Relaxed point defects in Be2CdS3 (Cmc21)

Each is one defect in a periodic cell, named by the atoms that it adds and removes. Nearby atoms may have rearranged, and its site needn't be the most stable one. Unless it was free, the lattice is the bulk crystal's, which may come from another functional.

La in place of one Be atom (Be23Cd12LaS36, charge +1), loosely relaxed in r2SCAN:
72
Lattice="-11.0116 0 0 -5.5058 9.5399 0 0 0 -11.8952" pbc="T T T"
Be -3.67 5.321 -11.885
Be -12.816 8.394 -11.882
Be -9.042 8.499 -11.873
Cd -5.356 8.572 -11.892
Cd -11.253 5.212 -11.844
La -8.477 2.619 -11.631
S -2.194 2.24 -9.781
S -7.701 5.334 -9.795
S -3.407 5.43 -9.777
S -13.157 8.617 -9.766
S -8.907 8.611 -9.759
S -5.629 1.795 -9.424
S -5.544 8.085 -9.408
S -11.058 4.931 -9.349
S -9.112 2.144 -9.118
Cd -11.026 7.47 -8.965
Be -3.672 0.992 -8.919
Be -12.972 4.152 -8.896
Cd -5.51 4.316 -8.94
Be -14.628 7.344 -8.908
Be -7.447 7.328 -8.925
Cd -11.303 0.961 -8.769
Be -7.454 0.934 -8.722
Be -9.19 4.177 -8.691
S -3.394 0.91 -6.815
S -13.181 4.052 -6.795
S -14.397 7.27 -6.801
S -7.614 7.281 -6.818
S -7.581 0.878 -6.644
S -8.908 4.156 -6.64
S -10.986 7.728 -6.452
S -5.504 4.571 -6.442
S -11.005 1.363 -6.286
Cd -5.47 2.078 -5.992
Cd -11.107 5.246 -6.017
Be -3.61 5.348 -5.951
Be -9.099 8.519 -5.958
Be -9.081 2.178 -5.855
Be -1.907 2.155 -5.913
Be -7.378 5.403 -5.932
Cd -5.496 8.377 -5.943
Be -12.881 8.474 -5.92
S -2.098 2.252 -3.807
S -3.402 5.45 -3.826
S -7.548 5.519 -3.849
S -13.072 8.552 -3.837
S -8.867 8.618 -3.837
S -8.814 2.307 -3.729
S -5.435 1.817 -3.491
S -11.077 4.974 -3.531
S -5.451 8.218 -3.425
Be -7.286 0.949 -3.09
Be -9.118 4.326 -3.122
Be -3.564 0.988 -3.012
Cd -10.968 1.184 -2.986
Be -12.953 4.181 -2.992
Cd -5.496 4.311 -3.03
Be -14.587 7.362 -2.964
Cd -10.951 7.449 -2.972
Be -7.343 7.437 -2.975
S -9.055 4.804 -1.101
S -7.258 0.649 -1.021
S -3.277 0.847 -0.896
S -13.244 4.049 -0.867
S -14.387 7.243 -0.836
S -7.438 7.456 -0.829
S -5.616 4.479 -0.468
S -10.973 1.512 -0.445
S -10.925 7.653 -0.431
Cd -5.255 1.943 -0.062
Be -7.396 5.576 -0.051
Be -1.9 2.153 0.001

La in place of one Be atom (Be23Cd12LaS36, charge -1), loosely relaxed in r2SCAN:
72
Lattice="-11.0116 0 0 -5.5058 9.5399 0 0 0 -11.8952" pbc="T T T"
Be -1.825 2.191 -11.876
Cd -11.159 5.218 -11.888
Be -3.7 5.261 -11.867
La -7.809 2.515 -11.521
S -2.247 2.289 -9.767
S -7.711 5.417 -9.771
S -3.419 5.459 -9.756
S -13.187 8.697 -9.806
S -8.917 8.672 -9.781
S -11.081 4.998 -9.357
S -5.553 8.135 -9.443
S -5.666 1.869 -9.18
S -9.092 2.217 -9.169
Cd -11.06 7.54 -9.035
Cd -11.272 1.043 -8.882
Be -3.728 1.051 -8.897
Be -12.983 4.194 -8.893
Cd -5.53 4.362 -8.934
Be -14.646 7.39 -8.945
Be -7.448 7.378 -8.935
Be -9.199 4.228 -8.732
Be -7.481 1.003 -8.646
S -3.398 0.925 -6.782
S -13.181 4.075 -6.782
S -14.431 7.258 -6.824
S -7.601 7.3 -6.814
S -8.922 4.189 -6.66
S -7.659 0.847 -6.596
S -10.987 7.743 -6.504
S -11.03 1.386 -6.362
S -5.524 4.567 -6.407
Cd -5.525 2.055 -5.96
Cd -11.104 5.271 -5.998
Be -12.906 8.432 -5.951
Be -9.095 8.528 -5.971
Be -9.135 2.198 -5.878
Be -1.901 2.167 -5.913
Be -3.641 5.34 -5.937
Be -7.385 5.412 -5.91
Cd -5.493 8.431 -5.937
S -13.076 8.46 -3.9
S -8.851 8.602 -3.863
S -8.851 2.326 -3.807
S -2.045 2.252 -3.818
S -3.442 5.401 -3.814
S -7.528 5.499 -3.821
S -11.055 4.988 -3.5
S -5.473 1.739 -3.411
S -5.446 8.243 -3.428
Be -7.403 0.875 -3.107
Be -9.094 4.308 -3.062
Be -3.501 0.979 -3.021
Be -12.947 4.176 -2.977
Be -7.323 7.426 -2.967
Cd -10.943 7.474 -2.984
Cd -5.509 4.235 -2.885
Be -14.605 7.318 -2.945
Cd -10.906 1.215 -2.756
S -8.071 0.442 -1.259
S -2.956 0.774 -1.008
S -8.971 4.595 -1.011
S -13.21 4.06 -0.856
S -14.42 7.109 -0.827
S -7.416 7.419 -0.833
S -10.939 7.747 -0.469
S -5.618 4.513 -0.379
Cd -5.221 1.405 -0.269
S -10.863 1.664 -0.256
Be -7.366 5.57 -0.061
Be -12.908 8.448 -0.114
Cd -5.311 8.671 -0.079
Be -8.974 8.532 -0.027

La in place of one Be atom (Be23Cd12LaS36, charge -3), loosely relaxed in r2SCAN:
72
Lattice="-11.0116 0 0 -5.5058 9.5399 0 0 0 -11.8952" pbc="T T T"
Cd -11.064 4.844 -11.891
Be -9.108 8.612 -11.872
La -8.838 1.597 -11.846
Cd -5.614 2.472 -11.626
Cd -5.535 8.8 -11.608
S -2.191 2.258 -9.797
S -3.394 5.437 -9.796
S -7.719 5.467 -9.761
S -13.202 8.658 -9.816
S -8.842 8.618 -9.73
Cd -11.017 0.944 -9.343
S -8.833 2.316 -9.255
Cd -5.592 4.08 -9.334
S -11.052 4.959 -9.333
Cd -11.025 7.529 -9.022
S -5.546 7.893 -8.954
Be -12.964 4.154 -8.924
Be -14.612 7.272 -8.871
Be -3.523 0.92 -8.789
S -5.483 1.52 -8.773
Be -7.473 7.265 -8.796
Be -9.128 4.26 -8.736
Be -7.431 0.913 -8.635
S -13.163 4.042 -6.798
S -14.289 7.198 -6.777
S -3.2 0.817 -6.697
S -7.734 7.211 -6.682
S -7.735 0.805 -6.582
S -8.939 4.13 -6.627
S -5.528 4.61 -6.563
S -10.982 7.743 -6.46
S -10.986 1.392 -6.448
Cd -5.452 2.067 -6.211
Cd -5.499 8.385 -6.189
Cd -11.102 5.254 -5.952
Be -3.639 5.308 -5.981
Be -9.151 2.14 -5.854
Be -1.841 2.144 -5.921
Be -7.394 5.342 -5.888
Be -12.879 8.437 -5.911
Be -9.109 8.502 -5.85
S -3.389 5.457 -3.859
S -13.05 8.501 -3.861
S -2.173 2.289 -3.837
S -7.613 5.478 -3.791
S -5.461 1.854 -3.701
S -8.845 2.235 -3.708
S -8.925 8.631 -3.739
S -5.49 8.139 -3.567
S -11.036 4.946 -3.425
Be -7.244 0.916 -3.157
Cd -11.065 1.066 -3.204
Cd -5.494 4.285 -3.062
Be -3.657 1.048 -2.955
Be -14.606 7.375 -2.973
Be -12.969 4.199 -2.949
Be -9.084 4.23 -2.941
Be -7.371 7.428 -2.922
Cd -10.974 7.432 -2.841
S -6.771 0.514 -1.211
S -11.324 2.007 -0.917
S -13.372 4.249 -0.863
S -8.77 4.345 -0.887
S -14.366 7.489 -0.871
S -3.584 1.006 -0.837
S -7.542 7.559 -0.809
S -5.526 5.099 -0.728
S -10.849 7.409 -0.3
Be -2.162 2.279 -0.079
Be -12.673 8.358 -0.097
Be -7.38 5.635 -0.03
Be -3.684 5.603 -0.034

La in place of one Be atom (Be23Cd12LaS36, charge -2, atomic moments summing to 0.5 μB), loosely relaxed in r2SCAN:
72
Lattice="-11.0116 0 0 -5.5058 9.5399 0 0 0 -11.8952" pbc="T T T"
Be -7.398 5.5 -11.891
Be -9.105 8.539 -11.875
Cd -5.694 2.253 -11.711
Cd -5.709 8.781 -11.543
S -2.161 2.299 -9.801
S -3.331 5.483 -9.782
S -13.147 8.711 -9.841
S -7.716 5.457 -9.736
S -8.858 8.673 -9.738
S -8.867 2.346 -9.369
Cd -11.026 0.944 -9.278
S -11.035 4.965 -9.336
S -5.471 1.896 -9.132
Cd -11.004 7.5 -9.054
Cd -5.516 4.492 -8.96
Be -3.566 1.038 -8.87
Be -12.927 4.176 -8.908
Be -14.572 7.328 -8.871
S -5.539 7.851 -8.942
Be -7.376 1.064 -8.763
Be -7.497 7.298 -8.791
Be -9.14 4.252 -8.739
S -3.328 0.878 -6.764
S -13.162 4.069 -6.787
S -14.29 7.24 -6.783
S -7.625 0.869 -6.696
S -7.744 7.244 -6.675
S -8.921 4.127 -6.641
S -11.002 1.388 -6.499
S -10.98 7.734 -6.493
S -5.517 4.657 -6.402
Cd -5.46 2.123 -6.174
Cd -5.505 8.399 -6.154
Be -12.853 8.47 -5.978
Be -9.131 2.135 -5.908
Be -1.879 2.153 -5.948
Cd -11.081 5.251 -5.931
Be -3.591 5.359 -5.925
Be -9.143 8.53 -5.871
Be -7.435 5.378 -5.84
S -2.177 2.289 -3.853
S -13.066 8.505 -3.934
S -8.853 2.207 -3.757
S -7.605 5.466 -3.75
S -3.397 5.468 -3.816
S -8.941 8.643 -3.751
S -5.466 1.903 -3.658
S -5.51 8.156 -3.551
S -11.021 4.941 -3.411
Be -7.248 0.905 -3.209
Cd -11.083 1.084 -3.171
Be -3.667 1.055 -2.956
Be -14.614 7.399 -2.984
Be -12.956 4.203 -2.945
Be -9.077 4.186 -2.924
Cd -5.489 4.326 -2.925
Be -7.396 7.423 -2.928
Cd -10.994 7.443 -2.848
S -6.73 0.346 -1.31
S -11.335 2.012 -0.884
S -8.715 4.17 -0.874
S -13.361 4.253 -0.863
S -14.438 7.469 -0.864
S -3.571 0.97 -0.818
S -7.543 7.423 -0.81
S -5.506 4.764 -0.442
S -10.834 7.313 -0.289
Be -2.17 2.292 -0.071
Be -12.668 8.247 -0.128
La -8.862 1.361 -0.024
Cd -11 4.732 -0.009
Be -3.666 5.575 -0.005

La in place of one Be atom (Be23Cd12LaS36, atomic moments summing to 0.6 μB), loosely relaxed in r2SCAN:
72
Lattice="-11.0116 0 0 -5.5058 9.5399 0 0 0 -11.8952" pbc="T T T"
Be -1.822 2.177 -11.885
Cd -11.194 5.206 -11.859
Be -3.684 5.3 -11.873
Be -9.011 8.527 -11.887
La -8.043 2.673 -11.54
S -2.206 2.26 -9.774
S -7.705 5.385 -9.782
S -3.412 5.435 -9.762
S -13.17 8.632 -9.776
S -8.905 8.638 -9.761
S -5.644 1.796 -9.357
S -5.543 8.106 -9.431
S -11.067 4.963 -9.348
S -9.104 2.171 -9.142
Cd -5.517 4.307 -8.954
Cd -11.037 7.498 -8.996
Be -3.689 1.018 -8.911
Be -12.972 4.167 -8.892
Be -14.638 7.354 -8.92
Be -7.438 7.355 -8.924
Cd -11.281 0.993 -8.816
Be -7.465 0.953 -8.695
Be -9.198 4.196 -8.706
S -3.4 0.92 -6.797
S -13.177 4.059 -6.785
S -14.414 7.256 -6.809
S -7.6 7.294 -6.813
S -7.608 0.861 -6.625
S -8.911 4.172 -6.648
S -10.981 7.732 -6.474
S -5.512 4.555 -6.437
S -11.012 1.375 -6.316
Cd -5.496 2.062 -5.958
Cd -11.103 5.255 -6.006
Be -9.095 8.524 -5.962
Be -9.099 2.187 -5.867
Be -1.901 2.158 -5.908
Be -3.625 5.335 -5.946
Be -7.375 5.407 -5.926
Be -12.89 8.448 -5.939
Cd -5.487 8.407 -5.935
S -13.071 8.496 -3.875
S -2.066 2.245 -3.804
S -8.819 2.319 -3.773
S -3.422 5.419 -3.822
S -7.534 5.521 -3.842
S -8.86 8.616 -3.845
S -11.066 4.982 -3.514
S -5.455 1.785 -3.434
S -5.44 8.243 -3.423
Be -7.351 0.894 -3.103
Be -9.101 4.324 -3.097
Be -3.534 0.986 -3.01
Be -12.948 4.176 -2.982
Cd -5.508 4.286 -2.955
Be -14.594 7.334 -2.96
Be -7.327 7.446 -2.972
Cd -10.945 7.46 -2.961
Cd -10.92 1.215 -2.856
S -7.673 0.518 -1.132
S -9.011 4.753 -1.07
S -3.161 0.842 -0.92
S -13.222 4.057 -0.858
S -14.402 7.173 -0.836
S -7.418 7.491 -0.832
S -10.862 1.615 -0.353
S -5.616 4.563 -0.431
S -10.922 7.705 -0.435
Cd -5.298 1.713 -0.218
Be -7.365 5.63 -0.073
Be -12.867 8.382 -0.033
Cd -5.304 8.659 -0.036

La in place of one Be atom (Be23Cd12LaS36, charge +1), loosely relaxed in HSE06:
72
Lattice="-11.0116 0 0 -5.5058 9.5399 0 0 0 -11.8952" pbc="T T T"
Be -3.662 5.323 -11.888
Be -12.813 8.401 -11.88
Be -9.046 8.498 -11.876
Cd -5.367 8.543 -11.889
Cd -11.245 5.216 -11.841
La -8.523 2.591 -11.648
S -2.193 2.241 -9.78
S -7.696 5.344 -9.791
S -3.407 5.431 -9.779
S -13.154 8.618 -9.761
S -8.904 8.612 -9.763
S -5.615 1.795 -9.411
S -5.539 8.091 -9.398
S -11.056 4.93 -9.348
S -9.09 2.158 -9.127
Cd -11.022 7.472 -8.958
Be -3.663 0.989 -8.917
Be -12.972 4.155 -8.899
Cd -5.514 4.318 -8.94
Be -14.625 7.343 -8.907
Be -7.444 7.332 -8.924
Cd -11.285 0.975 -8.776
Be -7.443 0.938 -8.725
Be -9.183 4.185 -8.696
S -3.388 0.908 -6.814
S -13.178 4.056 -6.797
S -14.394 7.27 -6.8
S -7.612 7.284 -6.816
S -7.58 0.877 -6.65
S -8.904 4.158 -6.643
S -5.504 4.575 -6.438
S -10.987 7.732 -6.447
S -11.008 1.366 -6.289
Cd -5.467 2.078 -5.99
Cd -11.103 5.247 -6.006
Be -3.61 5.348 -5.954
Be -9.098 8.519 -5.959
Be -9.082 2.178 -5.866
Be -1.908 2.16 -5.915
Be -7.379 5.406 -5.932
Cd -5.493 8.378 -5.942
Be -12.881 8.478 -5.92
S -2.101 2.255 -3.809
S -7.554 5.516 -3.85
S -3.4 5.45 -3.829
S -13.073 8.556 -3.837
S -8.865 8.622 -3.838
S -8.819 2.303 -3.74
S -5.437 1.818 -3.487
S -11.073 4.976 -3.516
S -5.452 8.208 -3.424
Be -7.287 0.951 -3.091
Be -9.117 4.32 -3.121
Be -3.567 0.989 -3.012
Cd -10.968 1.178 -2.994
Be -12.953 4.183 -2.995
Cd -5.497 4.312 -3.022
Be -14.585 7.36 -2.966
Be -7.346 7.432 -2.978
Cd -10.951 7.455 -2.973
S -9.05 4.783 -1.098
S -7.255 0.653 -1.023
S -3.292 0.849 -0.893
S -13.239 4.049 -0.868
S -14.377 7.245 -0.838
S -7.457 7.438 -0.832
S -5.608 4.488 -0.467
S -10.998 1.492 -0.447
S -10.93 7.654 -0.434
Cd -5.272 1.956 -0.041
Be -1.914 2.152 -0.001
Be -7.4 5.558 -0.048

La in place of one Be atom (Be23Cd12LaS36, atomic moments summing to 0.6 μB), loosely relaxed in HSE06:
72
Lattice="-11.0116 0 0 -5.5058 9.5399 0 0 0 -11.8952" pbc="T T T"
Be -1.822 2.176 -11.886
Cd -11.186 5.206 -11.853
Be -3.693 5.296 -11.883
Be -9.019 8.522 -11.889
La -8.061 2.702 -11.531
S -2.207 2.26 -9.774
S -7.697 5.395 -9.775
S -3.417 5.433 -9.772
S -13.17 8.629 -9.771
S -8.903 8.638 -9.766
S -5.638 1.798 -9.359
S -5.538 8.108 -9.417
S -11.068 4.957 -9.34
S -9.084 2.182 -9.133
Cd -11.034 7.499 -8.983
Be -3.687 1.014 -8.912
Be -12.977 4.169 -8.897
Cd -5.52 4.309 -8.947
Be -14.636 7.348 -8.921
Be -7.437 7.362 -8.921
Cd -11.276 0.999 -8.818
Be -7.455 0.954 -8.698
Be -9.191 4.206 -8.706
S -3.389 0.918 -6.8
S -13.176 4.063 -6.79
S -14.408 7.255 -6.81
S -7.6 7.297 -6.811
S -8.904 4.168 -6.652
S -7.613 0.86 -6.633
S -10.985 7.737 -6.467
S -5.514 4.563 -6.431
S -11.022 1.379 -6.322
Cd -5.49 2.059 -5.958
Cd -11.098 5.256 -5.991
Be -9.096 8.525 -5.965
Be -9.106 2.183 -5.878
Be -1.904 2.165 -5.907
Be -3.624 5.335 -5.948
Be -7.377 5.411 -5.928
Cd -5.484 8.407 -5.929
Be -12.893 8.452 -5.939
S -13.074 8.503 -3.875
S -8.825 2.31 -3.789
S -2.068 2.25 -3.802
S -3.418 5.423 -3.825
S -7.541 5.521 -3.845
S -8.859 8.618 -3.85
S -11.061 4.982 -3.497
S -5.453 1.779 -3.43
S -5.439 8.23 -3.415
Be -7.352 0.897 -3.102
Be -9.098 4.315 -3.107
Be -3.532 0.984 -3.013
Be -12.948 4.18 -2.98
Cd -5.509 4.285 -2.951
Be -14.588 7.334 -2.958
Be -7.331 7.445 -2.979
Cd -10.946 7.463 -2.963
Cd -10.921 1.21 -2.865
S -7.69 0.523 -1.134
S -8.997 4.754 -1.086
S -3.144 0.829 -0.924
S -13.218 4.057 -0.856
S -14.392 7.17 -0.835
S -7.436 7.487 -0.841
S -10.868 1.605 -0.356
S -5.631 4.558 -0.425
S -10.931 7.703 -0.439
Cd -5.293 1.7 -0.212
Be -7.371 5.631 -0.069
Be -12.869 8.391 -0.034
Cd -5.31 8.634 -0.031

La in place of one Be atom (Be23Cd12LaS36, charge -1), relaxed in HSE06:
72
Lattice="-11.0116 0 0 -5.5058 9.5399 0 0 0 -11.8952" pbc="T T T"
Be -1.82 2.182 -11.882
Cd -11.149 5.207 -11.888
Be -3.7 5.265 -11.873
La -7.805 2.537 -11.505
S -2.244 2.288 -9.769
S -7.708 5.428 -9.77
S -3.418 5.464 -9.76
S -13.185 8.698 -9.799
S -8.917 8.674 -9.785
S -11.08 4.997 -9.357
S -5.551 8.139 -9.433
S -5.664 1.871 -9.173
S -9.081 2.228 -9.16
Cd -11.058 7.541 -9.03
Cd -11.263 1.049 -8.885
Be -3.725 1.052 -8.897
Be -12.983 4.196 -8.897
Cd -5.532 4.37 -8.931
Be -14.642 7.392 -8.941
Be -7.447 7.385 -8.932
Be -9.194 4.238 -8.73
Be -7.48 1.007 -8.642
S -3.393 0.923 -6.784
S -13.181 4.078 -6.785
S -14.428 7.259 -6.82
S -7.603 7.303 -6.813
S -8.918 4.189 -6.66
S -7.662 0.848 -6.596
S -10.991 7.746 -6.499
S -11.033 1.391 -6.364
S -5.524 4.576 -6.403
Cd -5.522 2.057 -5.97
Cd -11.102 5.27 -5.989
Be -9.097 8.528 -5.972
Be -9.138 2.199 -5.881
Be -1.903 2.17 -5.914
Be -3.638 5.341 -5.936
Be -7.386 5.416 -5.909
Be -12.909 8.437 -5.948
Cd -5.494 8.435 -5.935
S -13.083 8.464 -3.897
S -8.854 8.604 -3.865
S -8.856 2.323 -3.812
S -2.047 2.253 -3.818
S -3.438 5.402 -3.812
S -7.537 5.499 -3.822
S -11.054 4.988 -3.491
S -5.473 1.742 -3.415
S -5.451 8.235 -3.424
Be -7.402 0.877 -3.113
Be -9.095 4.304 -3.063
Be -3.504 0.978 -3.025
Be -12.947 4.175 -2.976
Be -7.33 7.424 -2.972
Cd -10.947 7.474 -2.983
Cd -5.512 4.238 -2.892
Be -14.609 7.317 -2.947
Cd -10.906 1.208 -2.763
S -8.07 0.434 -1.267
S -2.946 0.763 -1.016
S -8.965 4.581 -1.013
S -13.208 4.056 -0.854
S -14.418 7.117 -0.828
S -7.432 7.414 -0.838
S -10.942 7.738 -0.47
S -5.621 4.519 -0.382
Cd -5.213 1.394 -0.263
S -10.865 1.638 -0.265
Be -7.371 5.566 -0.064
Be -12.906 8.447 -0.113
Cd -5.326 8.647 -0.07
Be -8.98 8.528 -0.031

La in place of one Be atom (Be23Cd12LaS36, charge -3), loosely relaxed in HSE06:
72
Lattice="-11.0116 0 0 -5.5058 9.5399 0 0 0 -11.8952" pbc="T T T"
Cd -11.056 4.86 -11.892
Be -9.105 8.605 -11.878
La -8.843 1.607 -11.829
Cd -5.586 2.466 -11.636
Cd -5.535 8.792 -11.611
S -2.198 2.256 -9.799
S -3.393 5.432 -9.798
S -7.721 5.459 -9.76
S -13.222 8.66 -9.815
S -8.84 8.611 -9.736
Cd -11.025 0.943 -9.337
Cd -5.592 4.079 -9.343
S -11.051 4.957 -9.336
S -8.831 2.311 -9.241
Cd -11.031 7.535 -9.015
S -5.546 7.888 -8.955
Be -12.963 4.153 -8.93
Be -14.616 7.262 -8.869
Be -3.529 0.913 -8.793
S -5.485 1.517 -8.752
Be -7.471 7.256 -8.799
Be -9.13 4.259 -8.736
Be -7.426 0.905 -8.63
S -13.16 4.048 -6.802
S -14.298 7.201 -6.774
S -3.202 0.822 -6.703
S -7.726 7.215 -6.687
S -7.733 0.806 -6.582
S -8.931 4.13 -6.631
S -5.529 4.613 -6.56
S -10.986 7.746 -6.451
S -10.993 1.392 -6.438
Cd -5.452 2.075 -6.206
Cd -5.5 8.391 -6.175
Be -3.64 5.307 -5.981
Be -9.152 2.14 -5.861
Be -1.848 2.15 -5.921
Cd -11.096 5.253 -5.948
Be -7.394 5.347 -5.887
Be -12.884 8.44 -5.907
Be -9.106 8.505 -5.857
S -3.381 5.459 -3.862
S -13.054 8.506 -3.857
S -2.178 2.295 -3.838
S -7.62 5.481 -3.793
S -5.459 1.85 -3.681
S -8.84 2.242 -3.725
S -8.917 8.63 -3.747
S -5.488 8.144 -3.554
S -11.031 4.947 -3.424
Be -7.249 0.92 -3.16
Cd -11.063 1.08 -3.208
Cd -5.494 4.294 -3.065
Be -3.651 1.042 -2.96
Be -14.606 7.373 -2.971
Be -12.964 4.202 -2.949
Be -9.081 4.225 -2.937
Cd -10.972 7.434 -2.851
Be -7.369 7.427 -2.923
S -6.779 0.528 -1.212
S -11.317 2.028 -0.912
S -13.363 4.244 -0.862
S -8.768 4.306 -0.882
S -14.358 7.477 -0.871
S -3.576 0.995 -0.845
S -7.546 7.541 -0.808
S -5.531 5.108 -0.726
S -10.86 7.438 -0.314
Be -2.158 2.277 -0.083
Be -12.681 8.371 -0.108
Be -7.395 5.615 -0.034
Be -3.681 5.592 -0.036

La in place of one Be atom (Be23Cd12LaS36, charge -2, atomic moments summing to 0.5 μB), relaxed in HSE06:
72
Lattice="-11.0116 0 0 -5.5058 9.5399 0 0 0 -11.8952" pbc="T T T"
Be -9.101 8.539 -11.875
Cd -5.691 2.252 -11.713
Cd -5.678 8.786 -11.554
S -2.161 2.294 -9.801
S -3.336 5.475 -9.785
S -13.166 8.71 -9.837
S -7.71 5.45 -9.736
S -8.856 8.666 -9.738
S -8.857 2.34 -9.357
Cd -11.02 0.946 -9.289
S -11.031 4.96 -9.34
S -5.469 1.889 -9.138
Cd -11.013 7.506 -9.051
Be -3.568 1.033 -8.873
Be -12.926 4.173 -8.913
Cd -5.514 4.481 -8.946
Be -14.575 7.318 -8.867
S -5.538 7.852 -8.935
Be -7.369 1.056 -8.759
Be -7.492 7.291 -8.793
Be -9.135 4.247 -8.739
S -3.327 0.879 -6.767
S -13.161 4.071 -6.791
S -14.292 7.241 -6.779
S -7.619 0.869 -6.693
S -7.739 7.246 -6.678
S -8.914 4.13 -6.642
S -11.004 1.387 -6.489
S -10.981 7.734 -6.486
S -5.517 4.656 -6.408
Cd -5.459 2.123 -6.157
Cd -5.502 8.398 -6.146
Be -12.854 8.471 -5.97
Be -9.129 2.137 -5.912
Be -1.882 2.157 -5.948
Cd -11.077 5.249 -5.93
Be -3.591 5.357 -5.926
Be -9.141 8.528 -5.874
Be -7.433 5.381 -5.839
S -2.187 2.291 -3.855
S -13.066 8.511 -3.927
S -8.851 2.22 -3.768
S -7.612 5.471 -3.75
S -3.392 5.467 -3.818
S -8.937 8.643 -3.755
S -5.47 1.892 -3.637
S -5.507 8.155 -3.545
S -11.021 4.944 -3.413
Be -7.259 0.909 -3.203
Cd -11.077 1.094 -3.189
Be -3.667 1.051 -2.954
Be -14.61 7.396 -2.985
Be -12.954 4.201 -2.945
Be -9.079 4.19 -2.919
Cd -5.491 4.327 -2.938
Cd -10.995 7.445 -2.852
Be -7.393 7.426 -2.929
S -6.754 0.364 -1.3
S -11.328 2.022 -0.891
S -13.358 4.243 -0.863
S -8.729 4.16 -0.869
S -14.429 7.452 -0.868
S -3.572 0.967 -0.818
S -7.541 7.421 -0.808
S -5.514 4.765 -0.447
S -10.844 7.345 -0.302
Be -2.161 2.283 -0.076
Be -12.68 8.263 -0.133
La -8.868 1.364 -0.01
Cd -11.007 4.759 -0.01
Be -7.41 5.494 -0.001
Be -3.667 5.563 -0.012
